Relaxed structures: amorphous Ca0.6Ta0.4O1.6 on 4H-SiC

The learned potential PET-MAD made the insulator by melting and quenching. DFT then relaxed each cell, the stacks only partly.

A periodic stack with two interfaces, and hydrogen caps where the channel is cut (C120Ca21H24O68Si120Ta14), relaxed in r2SCAN:
367
Lattice="9.2284 5.328 0 -9.2284 5.328 0 0 0 47.3534" pbc="T T T"
Si -4.596 2.666 0.011
Si -1.543 2.671 0.035
Si 1.541 2.66 0.009
Si 4.586 2.688 0.005
Si -6.142 5.329 0.025
Si -0.002 5.308 0.031
Si 6.153 5.346 0.021
C -3.062 1.78 0.648
C 0.001 1.782 0.623
C 3.072 1.787 0.633
C -4.602 4.447 0.635
C -1.551 4.449 0.619
C 1.538 4.433 0.629
C 7.675 4.431 0.622
C 4.609 4.459 0.608
C -3.087 7.141 0.605
C 0.021 7.1 0.577
C 3.086 7.097 0.606
C 1.518 9.775 0.585
Si -3.072 1.777 2.523
Si 0.003 1.776 2.515
Si 3.076 1.778 2.517
Si -4.61 4.441 2.509
Si -1.544 4.441 2.512
Si 1.539 4.439 2.517
Si 4.615 4.444 2.509
Si -3.08 7.112 2.499
Si 0.006 7.104 2.487
Si 3.075 7.101 2.497
Si -1.541 9.763 2.508
Si 1.532 9.765 2.49
C -1.538 0.888 3.142
C 1.538 0.888 3.142
C -6.152 3.552 3.142
C -3.076 3.552 3.142
C 0 3.552 3.142
C 3.076 3.552 3.142
C 6.152 3.552 3.142
C -4.614 6.216 3.142
C -1.538 6.216 3.142
C 1.538 6.216 3.142
C 4.614 6.216 3.142
C 0 8.88 3.142
Si -1.538 0.888 5.036
Si 1.538 0.888 5.036
Si -6.152 3.552 5.036
Si -3.076 3.552 5.036
Si 0 3.552 5.036
Si 3.076 3.552 5.036
Si 6.152 3.552 5.036
Si -4.614 6.216 5.036
Si -1.538 6.216 5.036
Si 1.538 6.216 5.036
Si 4.614 6.216 5.036
Si 0 8.88 5.036
C -3.076 1.776 5.666
C 0 1.776 5.666
C 3.076 1.776 5.666
C -7.69 4.44 5.666
C -4.614 4.44 5.666
C -1.538 4.44 5.666
C 1.538 4.44 5.666
C 4.614 4.44 5.666
C 7.69 4.44 5.666
C -3.076 7.104 5.666
C 0 7.104 5.666
C 3.076 7.104 5.666
Si -3.076 1.776 7.554
Si 0 1.776 7.554
Si 3.076 1.776 7.554
Si -7.69 4.44 7.554
Si -4.614 4.44 7.554
Si -1.538 4.44 7.554
Si 1.538 4.44 7.554
Si 4.614 4.44 7.554
Si 7.69 4.44 7.554
Si -3.076 7.104 7.554
Si 0 7.104 7.554
Si 3.076 7.104 7.554
C 0 0 8.178
C -4.614 2.664 8.178
C -1.538 2.664 8.178
C 1.538 2.664 8.178
C 4.614 2.664 8.178
C -6.152 5.328 8.178
C -3.076 5.328 8.178
C 0 5.328 8.178
C 3.076 5.328 8.178
C 6.152 5.328 8.178
C -1.538 7.992 8.178
C 1.538 7.992 8.178
Si 0 0 10.071
Si -4.614 2.664 10.071
Si -1.538 2.664 10.071
Si 1.538 2.664 10.071
Si 4.614 2.664 10.071
Si -6.152 5.328 10.071
Si -3.076 5.328 10.071
Si 0 5.328 10.071
Si 3.076 5.328 10.071
Si 6.152 5.328 10.071
Si -1.538 7.992 10.071
Si 1.538 7.992 10.071
C -3.076 1.776 10.702
C 0 1.776 10.702
C 3.076 1.776 10.702
C -7.69 4.44 10.702
C -4.614 4.44 10.702
C -1.538 4.44 10.702
C 1.538 4.44 10.702
C 4.614 4.44 10.702
C 7.69 4.44 10.702
C -3.076 7.104 10.702
C 0 7.104 10.702
C 3.076 7.104 10.702
H -3.076 1.776 11.772
H 0 1.776 11.772
H 3.076 1.776 11.772
H -7.69 4.44 11.772
H -4.614 4.44 11.772
H -1.538 4.44 11.772
H 1.538 4.44 11.772
H 4.614 4.44 11.772
H 7.69 4.44 11.772
H -3.076 7.104 11.772
H 0 7.104 11.772
H 3.076 7.104 11.772
H -3.076 1.776 15.632
H 0 1.776 15.632
H 3.076 1.776 15.632
H -7.69 4.44 15.632
H -4.614 4.44 15.632
H -1.538 4.44 15.632
H 1.538 4.44 15.632
H 4.614 4.44 15.632
H 7.69 4.44 15.632
H -3.076 7.104 15.632
H 0 7.104 15.632
H 3.076 7.104 15.632
C -3.076 1.776 16.702
C 0 1.776 16.702
C 3.076 1.776 16.702
C -7.69 4.44 16.702
C -4.614 4.44 16.702
C -1.538 4.44 16.702
C 1.538 4.44 16.702
C 4.614 4.44 16.702
C 7.69 4.44 16.702
C -3.076 7.104 16.702
C 0 7.104 16.702
C 3.076 7.104 16.702
Si 0 0 17.333
Si -4.614 2.664 17.333
Si -1.538 2.664 17.333
Si 1.538 2.664 17.333
Si 4.614 2.664 17.333
Si -6.152 5.328 17.333
Si -3.076 5.328 17.333
Si 0 5.328 17.333
Si 3.076 5.328 17.333
Si 6.152 5.328 17.333
Si -1.538 7.992 17.333
Si 1.538 7.992 17.333
C 0 0 19.227
C -4.614 2.664 19.227
C -1.538 2.664 19.227
C 1.538 2.664 19.227
C 4.614 2.664 19.227
C -6.152 5.328 19.227
C -3.076 5.328 19.227
C 0 5.328 19.227
C 3.076 5.328 19.227
C 6.152 5.328 19.227
C -1.538 7.992 19.227
C 1.538 7.992 19.227
Si -3.076 1.776 19.85
Si 0 1.776 19.85
Si 3.076 1.776 19.85
Si -7.69 4.44 19.85
Si -4.614 4.44 19.85
Si -1.538 4.44 19.85
Si 1.538 4.44 19.85
Si 4.614 4.44 19.85
Si 7.69 4.44 19.85
Si -3.076 7.104 19.85
Si 0 7.104 19.85
Si 3.076 7.104 19.85
C -3.076 1.776 21.738
C 0 1.776 21.738
C 3.076 1.776 21.738
C -7.69 4.44 21.738
C -4.614 4.44 21.738
C -1.538 4.44 21.738
C 1.538 4.44 21.738
C 4.614 4.44 21.738
C 7.69 4.44 21.738
C -3.076 7.104 21.738
C 0 7.104 21.738
C 3.076 7.104 21.738
Si -1.538 0.888 22.369
Si 1.538 0.888 22.369
Si -6.152 3.552 22.369
Si -3.076 3.552 22.369
Si 0 3.552 22.369
Si 3.076 3.552 22.369
Si 6.152 3.552 22.369
Si -4.614 6.216 22.369
Si -1.538 6.216 22.369
Si 1.538 6.216 22.369
Si 4.614 6.216 22.369
Si 0 8.88 22.369
C -1.538 0.888 24.262
C 1.538 0.888 24.262
C -6.152 3.552 24.262
C -3.076 3.552 24.262
C 0 3.552 24.262
C 3.076 3.552 24.262
C 6.152 3.552 24.262
C -4.614 6.216 24.262
C -1.538 6.216 24.262
C 1.538 6.216 24.262
C 4.614 6.216 24.262
C 0 8.88 24.262
Si -0.001 1.775 24.885
Si 3.083 1.779 24.87
Si -4.602 4.437 24.883
Si -1.535 4.434 24.913
Si 1.549 4.429 24.916
Si 4.616 4.447 24.897
Si -3.077 7.099 24.903
Si -0.017 7.094 24.909
Si 3.075 7.105 24.864
Si 6.144 7.105 24.902
Si -1.539 9.765 24.894
Si 1.534 9.766 24.874
C -6.13 7.096 26.746
C 3.055 7.12 26.724
C -0.006 1.758 26.77
C -4.581 4.432 26.769
C -1.522 4.41 26.815
C 4.621 4.464 26.807
C -3.088 7.093 26.795
C -0.049 7.071 26.819
C 6.122 7.107 26.818
C -1.542 9.763 26.792
C 1.536 9.762 26.768
C 1.586 4.396 26.851
Si -6.115 5.316 27.292
Si 1.495 7.968 27.329
Si -1.544 2.632 27.415
Si 1.554 2.565 27.415
Si 4.615 2.675 27.391
Si 6.163 5.337 27.426
Si 3.099 5.391 27.41
Si 4.562 8.005 27.405
Si -0.006 10.639 27.383
Si -3.044 5.316 27.467
Si 0.031 5.26 27.474
Si -1.589 7.999 27.461
O -6.071 5.354 28.927
O 4.634 2.829 29.035
O 1.448 7.869 28.954
O 0.005 0.025 29.05
O 1.621 2.243 29.058
O -1.547 2.39 29.054
O 0.147 5.111 29.08
O -2.978 5.299 29.094
O 6.269 5.32 29.102
O 3.135 5.679 29.068
O -1.799 8.079 29.109
O 4.322 8.068 29.054
Ca 1.959 4.146 30.221
Ta -7.439 5.836 30.239
Ta 2.772 7.335 30.228
Ca -1.217 6.243 30.346
Ta -1.501 0.966 30.354
Ta 5.868 3.475 30.405
Ca -4.497 4.535 30.451
O 2.063 9.325 30.833
O 0.209 1.024 31.301
O 4.419 4.181 31.443
O 7.063 4.724 31.351
O 1.764 6.208 31.379
O -6.239 6.472 31.477
O -3.037 7.348 31.531
O 3.956 7.815 31.695
O -2.158 2.009 31.76
O 1.377 3.612 32.364
O -0.714 5.834 32.579
Ca 5.284 6.1 32.562
Ca 3.511 2.762 32.962
Ca 2.132 9.034 33.023
Ca -0.179 2.099 33.248
Ta 0.957 5.272 33.242
Ca -2.246 7.05 33.679
O 1.502 7.096 34.023
O 2.959 5.038 34.088
O -8.16 5.345 34.108
O -4.52 6.393 34.298
O -1.259 8.796 34.643
O 0.195 4.326 34.672
O 4.976 6.663 34.836
O -5.85 3.498 35.007
O -1.211 1.132 35.137
Ta 3.109 6.687 35.081
Ta -0.258 10.18 35.324
Ta -5.024 5.143 35.623
Ca -2.726 2.423 36.062
O -3.463 4.576 36.437
O 2.445 6.311 36.745
Ca 0.6 4.518 36.867
O -6.012 5.945 36.89
O 0.435 9.754 37.002
O -1.257 2.947 37.657
O -0.396 6.045 37.877
Ca 0.942 7.73 38.048
Ca -2.231 5.127 38.584
Ca -7.107 5.584 38.869
Ta -1.268 2.09 39.363
O 0.373 1.364 39.767
O 6.558 6.329 39.802
O 2.063 8.784 39.785
O -3.77 5.423 40.159
O -1.449 3.615 40.347
O -6.174 6.899 40.419
O -3.529 8.197 41.231
Ta -4.522 6.682 41.321
Ca 5.966 5.024 41.725
Ta 2.199 8.75 41.694
Ca 1.355 2.07 41.781
Ca -3.031 3.769 41.95
O -7.616 5.05 42.311
O 1.192 7.438 42.43
O -5.331 3.167 42.469
O -3.887 5.758 42.852
O 3.214 2.037 43.232
O 6.219 6.92 43.237
O -1.369 4.479 43.334
O 7.503 4.516 43.324
O 4.217 4.616 43.283
O 1.403 4.041 43.466
O -0.231 1.814 43.57
Ca 3.975 6.705 44.192
Ta -0.243 3.641 44.448
Ta 3.121 3.585 44.357
Ta 7.46 6.004 44.368
Ca 0.187 7.096 44.428
Ca -3.123 7.379 44.371
Ca -7.69 5.846 44.455
Ca -4.577 4.46 44.568
O 1.691 7.972 45.64
O -1.461 2.648 45.711
O 1.548 2.692 45.679
O 4.432 2.8 45.685
O -0.004 5.137 45.717
O 3.026 5.175 45.676
O 6.194 5.448 45.718
O 8.984 5.425 45.704
O -3.075 5.512 45.712
O -1.472 7.943 45.679
O -4.518 2.647 45.758
O -6.105 5.367 45.769
Si 3.061 5.325 47.337
Si 9.181 5.331 47.347
Si -3.08 5.372 47.322
Si -1.524 7.988 47.301
Si 1.582 7.999 47.26

A periodic stack with two interfaces, and hydrogen caps where the channel is cut (C120Ca21H24O68Si120Ta14), relaxed in r2SCAN:
367
Lattice="9.2284 5.328 0 -9.2284 5.328 0 0 0 46.9068" pbc="T T T"
Si -1.574 2.663 0.042
Si -6.172 5.312 0.014
Si -0.036 5.335 0.027
Si 6.158 5.33 0.002
Si -9.202 5.315 0.066
Si 1.558 7.995 0.064
Si 4.616 7.975 0.054
C 3.074 1.785 0.548
C -3.093 7.106 0.549
C -0.021 1.774 0.623
C -4.617 4.439 0.605
C 1.505 4.425 0.598
C 4.606 4.433 0.596
C 0.001 7.11 0.621
C 3.083 7.09 0.65
C -1.527 9.749 0.606
C -1.548 4.438 0.659
C 6.14 7.098 0.663
C 1.545 9.762 0.69
Si -0.003 1.778 2.518
Si 3.079 1.781 2.484
Si -7.688 4.438 2.544
Si -4.613 4.441 2.512
Si -1.54 4.439 2.528
Si 1.53 4.433 2.505
Si 4.612 4.435 2.492
Si -3.083 7.106 2.483
Si -0.001 7.106 2.518
Si 3.082 7.099 2.527
Si 6.147 7.102 2.532
Si -1.536 9.76 2.509
C -1.538 0.888 3.142
C 1.538 0.888 3.142
C -6.152 3.552 3.142
C -3.076 3.552 3.142
C 0 3.552 3.142
C 3.076 3.552 3.142
C 6.152 3.552 3.142
C -4.614 6.216 3.142
C -1.538 6.216 3.142
C 1.538 6.216 3.142
C 4.614 6.216 3.142
C 0 8.88 3.142
Si -1.538 0.888 5.036
Si 1.538 0.888 5.036
Si -6.152 3.552 5.036
Si -3.076 3.552 5.036
Si 0 3.552 5.036
Si 3.076 3.552 5.036
Si 6.152 3.552 5.036
Si -4.614 6.216 5.036
Si -1.538 6.216 5.036
Si 1.538 6.216 5.036
Si 4.614 6.216 5.036
Si 0 8.88 5.036
C -3.076 1.776 5.666
C 0 1.776 5.666
C 3.076 1.776 5.666
C -7.69 4.44 5.666
C -4.614 4.44 5.666
C -1.538 4.44 5.666
C 1.538 4.44 5.666
C 4.614 4.44 5.666
C 7.69 4.44 5.666
C -3.076 7.104 5.666
C 0 7.104 5.666
C 3.076 7.104 5.666
Si -3.076 1.776 7.554
Si 0 1.776 7.554
Si 3.076 1.776 7.554
Si -7.69 4.44 7.554
Si -4.614 4.44 7.554
Si -1.538 4.44 7.554
Si 1.538 4.44 7.554
Si 4.614 4.44 7.554
Si 7.69 4.44 7.554
Si -3.076 7.104 7.554
Si 0 7.104 7.554
Si 3.076 7.104 7.554
C 0 0 8.178
C -4.614 2.664 8.178
C -1.538 2.664 8.178
C 1.538 2.664 8.178
C 4.614 2.664 8.178
C -6.152 5.328 8.178
C -3.076 5.328 8.178
C 0 5.328 8.178
C 3.076 5.328 8.178
C 6.152 5.328 8.178
C -1.538 7.992 8.178
C 1.538 7.992 8.178
Si 0 0 10.071
Si -4.614 2.664 10.071
Si -1.538 2.664 10.071
Si 1.538 2.664 10.071
Si 4.614 2.664 10.071
Si -6.152 5.328 10.071
Si -3.076 5.328 10.071
Si 0 5.328 10.071
Si 3.076 5.328 10.071
Si 6.152 5.328 10.071
Si -1.538 7.992 10.071
Si 1.538 7.992 10.071
C -3.076 1.776 10.702
C 0 1.776 10.702
C 3.076 1.776 10.702
C -7.69 4.44 10.702
C -4.614 4.44 10.702
C -1.538 4.44 10.702
C 1.538 4.44 10.702
C 4.614 4.44 10.702
C 7.69 4.44 10.702
C -3.076 7.104 10.702
C 0 7.104 10.702
C 3.076 7.104 10.702
H -3.076 1.776 11.772
H 0 1.776 11.772
H 3.076 1.776 11.772
H -7.69 4.44 11.772
H -4.614 4.44 11.772
H -1.538 4.44 11.772
H 1.538 4.44 11.772
H 4.614 4.44 11.772
H 7.69 4.44 11.772
H -3.076 7.104 11.772
H 0 7.104 11.772
H 3.076 7.104 11.772
H -3.076 1.776 15.632
H 0 1.776 15.632
H 3.076 1.776 15.632
H -7.69 4.44 15.632
H -4.614 4.44 15.632
H -1.538 4.44 15.632
H 1.538 4.44 15.632
H 4.614 4.44 15.632
H 7.69 4.44 15.632
H -3.076 7.104 15.632
H 0 7.104 15.632
H 3.076 7.104 15.632
C -3.076 1.776 16.702
C 0 1.776 16.702
C 3.076 1.776 16.702
C -7.69 4.44 16.702
C -4.614 4.44 16.702
C -1.538 4.44 16.702
C 1.538 4.44 16.702
C 4.614 4.44 16.702
C 7.69 4.44 16.702
C -3.076 7.104 16.702
C 0 7.104 16.702
C 3.076 7.104 16.702
Si 0 0 17.333
Si -4.614 2.664 17.333
Si -1.538 2.664 17.333
Si 1.538 2.664 17.333
Si 4.614 2.664 17.333
Si -6.152 5.328 17.333
Si -3.076 5.328 17.333
Si 0 5.328 17.333
Si 3.076 5.328 17.333
Si 6.152 5.328 17.333
Si -1.538 7.992 17.333
Si 1.538 7.992 17.333
C 0 0 19.227
C -4.614 2.664 19.227
C -1.538 2.664 19.227
C 1.538 2.664 19.227
C 4.614 2.664 19.227
C -6.152 5.328 19.227
C -3.076 5.328 19.227
C 0 5.328 19.227
C 3.076 5.328 19.227
C 6.152 5.328 19.227
C -1.538 7.992 19.227
C 1.538 7.992 19.227
Si -3.076 1.776 19.85
Si 0 1.776 19.85
Si 3.076 1.776 19.85
Si -7.69 4.44 19.85
Si -4.614 4.44 19.85
Si -1.538 4.44 19.85
Si 1.538 4.44 19.85
Si 4.614 4.44 19.85
Si 7.69 4.44 19.85
Si -3.076 7.104 19.85
Si 0 7.104 19.85
Si 3.076 7.104 19.85
C -3.076 1.776 21.738
C 0 1.776 21.738
C 3.076 1.776 21.738
C -7.69 4.44 21.738
C -4.614 4.44 21.738
C -1.538 4.44 21.738
C 1.538 4.44 21.738
C 4.614 4.44 21.738
C 7.69 4.44 21.738
C -3.076 7.104 21.738
C 0 7.104 21.738
C 3.076 7.104 21.738
Si -1.538 0.888 22.369
Si 1.538 0.888 22.369
Si -6.152 3.552 22.369
Si -3.076 3.552 22.369
Si 0 3.552 22.369
Si 3.076 3.552 22.369
Si 6.152 3.552 22.369
Si -4.614 6.216 22.369
Si -1.538 6.216 22.369
Si 1.538 6.216 22.369
Si 4.614 6.216 22.369
Si 0 8.88 22.369
C -1.538 0.888 24.262
C 1.538 0.888 24.262
C -6.152 3.552 24.262
C -3.076 3.552 24.262
C 0 3.552 24.262
C 3.076 3.552 24.262
C 6.152 3.552 24.262
C -4.614 6.216 24.262
C -1.538 6.216 24.262
C 1.538 6.216 24.262
C 4.614 6.216 24.262
C 0 8.88 24.262
Si 0.009 1.771 24.894
Si -4.612 4.446 24.902
Si -1.541 4.443 24.895
Si 1.538 4.435 24.916
Si 4.609 4.444 24.899
Si 7.69 4.443 24.872
Si -6.149 7.101 24.912
Si -3.073 7.1 24.892
Si 0.005 7.108 24.884
Si 3.078 7.099 24.906
Si 6.15 7.099 24.88
Si 1.534 9.764 24.879
C 7.691 4.449 26.749
C 6.158 7.092 26.75
C 0.025 1.757 26.789
C -1.546 4.444 26.771
C 1.529 4.433 26.828
C -4.614 4.453 26.802
C 4.601 4.454 26.782
C -6.136 7.093 26.823
C -3.058 7.105 26.767
C 0.018 7.126 26.77
C 3.088 7.099 26.809
C 1.524 9.755 26.766
Si -1.532 8.003 27.338
Si -4.581 2.67 27.39
Si -1.528 2.652 27.355
Si -6.176 5.298 27.382
Si 6.145 5.322 27.364
Si -0.027 5.356 27.392
Si -4.572 8.015 27.433
Si 1.561 7.989 27.406
Si -0.008 10.638 27.382
Si 1.554 2.646 27.457
Si -3.068 5.347 27.456
Si 3.071 5.319 27.475
O -1.508 2.579 28.953
O -4.481 2.705 29.009
O 4.743 2.747 29.022
O 6.232 5.195 29.018
O -0.088 5.528 29.008
O -1.512 8.114 28.99
O 1.578 2.595 29.12
O -6.402 5.192 29.059
O 2.988 5.348 29.119
O -3.037 5.375 29.092
O 1.66 8.113 29.088
O -0.019 10.505 29.089
Ca 1.238 4.464 30.209
Ca -5.688 6.929 30.243
Ca -2.872 3.507 30.284
Ta 7.294 4.241 30.283
Ta 1.508 9.675 30.326
Ca -1.534 6.367 30.442
Ca 3.521 7.06 30.36
Ca -0.196 1.817 30.463
O -0.119 8.916 31.117
O 7.471 5.8 31.343
O -0.716 3.908 31.418
O -7.66 5.971 31.438
O -2.837 8.496 31.507
O 2.636 8.804 31.62
O -4.546 5.696 31.852
O -4.164 2.539 32.166
Ta -4.934 4.176 32.85
Ca 6.228 6.076 33.054
O -1.173 6.482 33.093
Ca -0.138 8.337 33.221
Ca -3.285 7.085 33.261
Ca -1.095 4.213 33.497
Ca 1.615 1.11 33.732
O 4.547 4.782 33.883
O -3.463 4.559 34.023
O -1.062 1.776 34.142
O 1.891 3.348 34.144
O -6.206 4.588 34.177
O -1.463 9.745 34.442
Ta 3.51 3.74 34.962
O -4.893 7.372 35.069
Ta 8.158 5.847 35.54
O 0.736 0.588 35.868
Ca -4.58 5.157 35.937
O -2.485 1.719 36.399
O 3.279 4.56 36.638
O -2.867 4.514 37.34
O 7.62 4.762 37.316
O -6.066 5.084 37.604
Ca 1.752 1.626 37.736
Ta -1.951 2.999 37.721
O -0.092 3.274 37.691
Ca 5.014 5.91 37.768
O 3.385 7.482 37.783
Ca 1.524 4.95 38.217
Ta 2.495 8.915 38.485
O 0.656 8.011 38.562
Ta -0.548 9.514 38.761
O -8.354 5.31 38.935
O 2.575 3.145 39.14
O -2.594 2.062 39.173
O 4.802 5.047 39.827
O -6.277 3.658 40.242
O 2.02 5.422 40.347
O -1.38 9.558 40.34
Ta 3.412 4.06 40.562
Ca 6.529 5.98 41.035
O -4.878 7.71 41.158
Ca 1.49 7.369 41.36
Ca -5.537 5.458 41.561
O 3.257 4.244 42.546
O 5.834 4.272 42.766
O -0.121 6.774 42.841
O 0.01 1.097 42.902
O -3.002 1.899 42.89
O -7.337 4.502 42.975
O -3.074 6.866 43.041
O 2.951 7.237 42.992
Ta 4.711 2.782 43.117
O -1.612 4.487 43.106
O -6.251 6.969 43.147
O -4.583 4.174 43.193
Ta -2.902 3.411 43.943
Ca 1.424 4.611 43.889
Ca 7.774 4.686 43.931
Ca 4.577 5.862 43.899
Ta 1.419 0.93 44.014
Ta -1.472 6.286 43.969
Ta 3.006 8.734 44.071
O 4.613 2.789 45.095
O 1.404 2.562 45.204
O -2.942 5.222 45.246
O -1.5 7.884 45.202
O -4.602 2.695 45.263
O -1.747 2.719 45.318
O -6.295 5.204 45.276
O -9.037 5.334 45.333
O 2.952 5.309 45.292
O -0.173 5.426 45.287
O 6.233 5.37 45.311
O 1.73 8.07 45.343
Si 4.607 2.693 46.768
Si 1.503 2.651 46.877
Si -3.068 5.31 46.891
Si 3.05 5.317 46.896
Si -1.534 7.978 46.877
